Nb4Te4SeS (P2/m)

This crystal was derived from Nb2Te2Se (C2/m; itself a constructed crystal) by making a 2 + 2 superlattice of Se and S (100) planes (on the ordered crystal's own axes).

We optimised the atoms and lattice with plane-wave r2SCAN in VASP, keeping the symmetry. We then ran GAM (VASP) on the result. For comparison we relaxed it with PBEsol (VASP).

Computing times, on virtual CPUs of a shared Intel Xeon server
Method | k-points | One run
r2SCAN (VASP) | 10×3×3 | 4.6 min on 16 CPUs
PBEsol (VASP) | 10×3×3 | 4.1 min on 8 CPUs
GAM (VASP) | 10×3×3 | 5.8 min on 8 CPUs
One run is the wall time to compute the 20-atom cell from scratch, at fixed geometry with those k-points, plus any analysis of its bands, orbitals and charges, which differs between methods.

The formation energy's elemental references include the S8 molecule. GAM is a nonseparable gradient functional of the Minnesota family, made for molecules, including those with transition metals. The density of states is a broadened average over interpolated bands, and can be 20% or more from the value at the Fermi level itself.

The crystal is monoclinic (P2/m). Its primitive cell in fractional coordinates:
a, b, c = 3.496, 10.344, 13.095 Å; α, β, γ = 100.61°, 90°, 90°
S 0 0.47 0.6404
S 0 0.53 0.3596
Se 0.5 0.9772 0.1363
Se 0.5 0.0228 0.8637
Nb 0 0.2011 0.8266
Nb 0.5 0.6995 0.3321
Nb 0.5 0.3005 0.6679
Nb 0 0.7989 0.1734
Nb 0 0.8688 0.7386
Nb 0.5 0.3805 0.2519
Nb 0.5 0.6195 0.7481
Nb 0 0.1312 0.2614
Te 0 0.7392 0.9041
Te 0.5 0.2508 0.4171
Te 0.5 0.7492 0.5829
Te 0 0.2608 0.0959
Te 0 0.0872 0.6236
Te 0.5 0.5883 0.1254
Te 0.5 0.4117 0.8746
Te 0 0.9128 0.3764

Method | Formation energy (eV/atom) | Volume per atom (Å³) | Density of states within 0.4 eV of E_F (states/eV per atom)
r2SCAN | −0.727 | 23.27 | 0.35
PBEsol | −0.672 | 21.74 | 0.40
GAM | n/a | n/a | 0.40

It has no band gap in r2SCAN, and the states at the Fermi level are mainly Nb d. The machine-learned potential SevenNet-0 has no result, as it relaxes the crystal to another structure.